Relaxed crystal structures

As2O3 (P21/c), relaxed in PBE:
{"group": "P2_1/c", "cell": {"a": 8.316, "b": 4.697, "c": 12.143, "beta": 122.93}, "sites": [["As", "4e", 0.0438, 0.1507, 0.3566], ["As", "4e", 0.4144, 0.6031, 0.2941], ["O", "4e", 0.0738, 0.7038, 0.8108], ["O", "4e", 0.1732, 0.6026, 0.1448], ["O", "4e", 0.4725, -0.0262, 0.2895]]}

As2O3 (P21/c), relaxed in PBE:
{"group": "P2_1/n", "cell": {"a": 5.704, "b": 14.274, "c": 4.67, "beta": 93.95}, "sites": [["As", "4e", 0.2593, 0.1126, 0.0335], ["As", "4e", 0.3799, 0.3402, 0.0014], ["O", "4e", 0.4408, 0.2162, 0.0664], ["O", "4e", 0.664, 0.3833, 0.1546], ["O", "4e", 0.9731, 0.152, 0.1379]]}

RbAsO2 (Pbcm), relaxed in PBE:
{"group": "Pbcm", "cell": {"a": 7.786, "b": 7.953, "c": 5.604}, "sites": [["Rb", "4d", 0.1401, 0.9012, 0.25], ["As", "4d", 0.3367, 0.3642, 0.25], ["O", "4d", 0.2147, 0.5428, 0.25], ["O", "4c", 0.2234, 0.25, 0]]}

SiAs2O5 (P21212), relaxed in PBE:
{"group": "P2_12_12", "cell": {"a": 7.067, "b": 6.717, "c": 6.82}, "sites": [["As", "4c", 0.1172, 0.2113, 0.2523], ["Si", "2b", 0, 0.5, -0.1057], ["O", "2a", 0, 0, 0.1431], ["O", "4c", 0.3569, 0.1222, 0.2535], ["O", "4c", 0.1295, 0.3487, 0.0267]]}

BAsO3 (P21/c), relaxed in PBE:
{"group": "P2_1/n", "cell": {"a": 6.203, "b": 11.89, "c": 4.625, "beta": 96.4}, "sites": [["As", "4e", 0.2662, 0.1052, 0.2251], ["B", "4e", 0.4428, 0.2157, -0.22], ["O", "4e", 0.4487, 0.2054, 0.0782], ["O", "4e", 0.8482, 0.3707, 0.1081], ["O", "4e", 1.0265, 0.1906, 0.1596]]}

AlAsO3 (R-3), relaxed in PBE:
{"group": "R-3", "cell": {"a": 4.824, "c": 22.443}, "sites": [["As", "6c", 0, 0, 0.0837], ["Al", "6c", 0, 0, 0.3333], ["O", "18f", 0.3391, 0, 0.0468]]}

LaAsO3 (P21/m), relaxed in PBE:
{"group": "P2_1/m", "cell": {"a": 4.458, "b": 5.385, "c": 6.632, "beta": 114.37}, "sites": [["La", "2e", 0.3635, 0.25, 0.7006], ["As", "2e", 0.0671, 0.25, 0.1443], ["O", "2e", 0.4463, 0.25, 0.1137], ["O", "4f", 0.1502, 0.0027, 0.3424]]}

SiAs2O4F2 (P-1), relaxed in PBE:
{"group": "P-1", "cell": {"a": 4.909, "b": 4.799, "c": 14.928, "alpha": 94.12, "beta": 88.91, "gamma": 109.07}, "sites": [["Si", "2i", 0.0764, 0.9992, 0.2508], ["As", "2i", 0.5123, 0.8112, 0.3733], ["As", "2i", 0.1942, 0.4963, 0.121], ["O", "2i", 0.2946, 1.0123, 0.3334], ["O", "2i", 0.7402, 0.8286, 0.2765], ["O", "2i", 0.1535, 0.8439, 0.1562], ["O", "2i", 0.1213, 0.345, 0.23], ["F", "2i", 0.7456, 0.1296, 0.4356], ["F", "2i", 0.8352, 0.3268, 0.0776]]}

GeAs2O4F2 (P-1), relaxed in PBE:
{"group": "P-1", "cell": {"a": 5.012, "b": 4.834, "c": 15.243, "alpha": 94.65, "beta": 87.55, "gamma": 108.68}, "sites": [["Ge", "2i", 0.0682, 1.0176, 0.2513], ["As", "2i", 0.4908, 0.8195, 0.3719], ["As", "2i", 0.1856, 0.5108, 0.1192], ["O", "2i", 0.3019, 0.0528, 0.3381], ["O", "2i", 0.714, 0.8176, 0.276], ["O", "2i", 0.1679, 0.8703, 0.1489], ["O", "2i", 0.1049, 0.3865, 0.2297], ["F", "2i", 0.7351, 0.118, 0.4332], ["F", "2i", 0.833, 0.3532, 0.0797]]}

Si2As4O9F2 (C2), relaxed in PBE:
{"group": "C2", "cell": {"a": 7.734, "b": 5.796, "c": 14.222, "beta": 101.91}, "sites": [["Si", "4c", 0.1222, 0, 0.7799], ["As", "4c", 0.1348, 0.6508, 0.3573], ["As", "4c", 0.1488, 0.1092, 0.0959], ["O", "2a", 0, 0.2614, 0], ["O", "4c", 0.0311, 0.1671, 0.1923], ["O", "4c", 0.0514, 0.8325, 0.6865], ["O", "4c", 0.2027, 0.8513, 0.8776], ["O", "4c", 0.2281, 0.6697, 0.251], ["F", "4c", 0.2294, 0.3709, 0.5778]]}

BAs2O4F (P1), relaxed in PBE:
{"group": "P1", "cell": {"a": 5.887, "b": 5.913, "c": 4.648, "alpha": 91.84, "beta": 71.44, "gamma": 76.4}, "sites": [["As", "1a", 0.3, 0.1776, 0.1394], ["As", "1a", 0.8204, 0.6318, 0.3486], ["B", "1a", 0.4343, 0.4112, 0.6229], ["O", "1a", 0.4098, 0.4087, 0.9283], ["O", "1a", 0.3699, 0.2389, 0.4829], ["O", "1a", -0.0276, 0.3213, 0.2815], ["O", "1a", 0.5153, 0.5917, 0.4736], ["F", "1a", 0.8552, 0.68, 0.7172]]}

MgAs2O4 (P21), relaxed in PBE:
{"group": "P2_1", "cell": {"a": 4.658, "b": 5.178, "c": 9.51, "beta": 92.46}, "sites": [["Mg", "2a", 0.7548, 0, -0.0014], ["As", "2a", 0.0018, 0.2936, 0.2939], ["As", "2a", 0.5064, 0.7222, 0.2892], ["O", "2a", 0.0094, 0.2448, 0.1088], ["O", "2a", 0.5168, 0.7496, 0.1036], ["O", "2a", 0.1255, 0.6319, 0.2924], ["O", "2a", 0.6241, 0.3839, 0.3082]]}
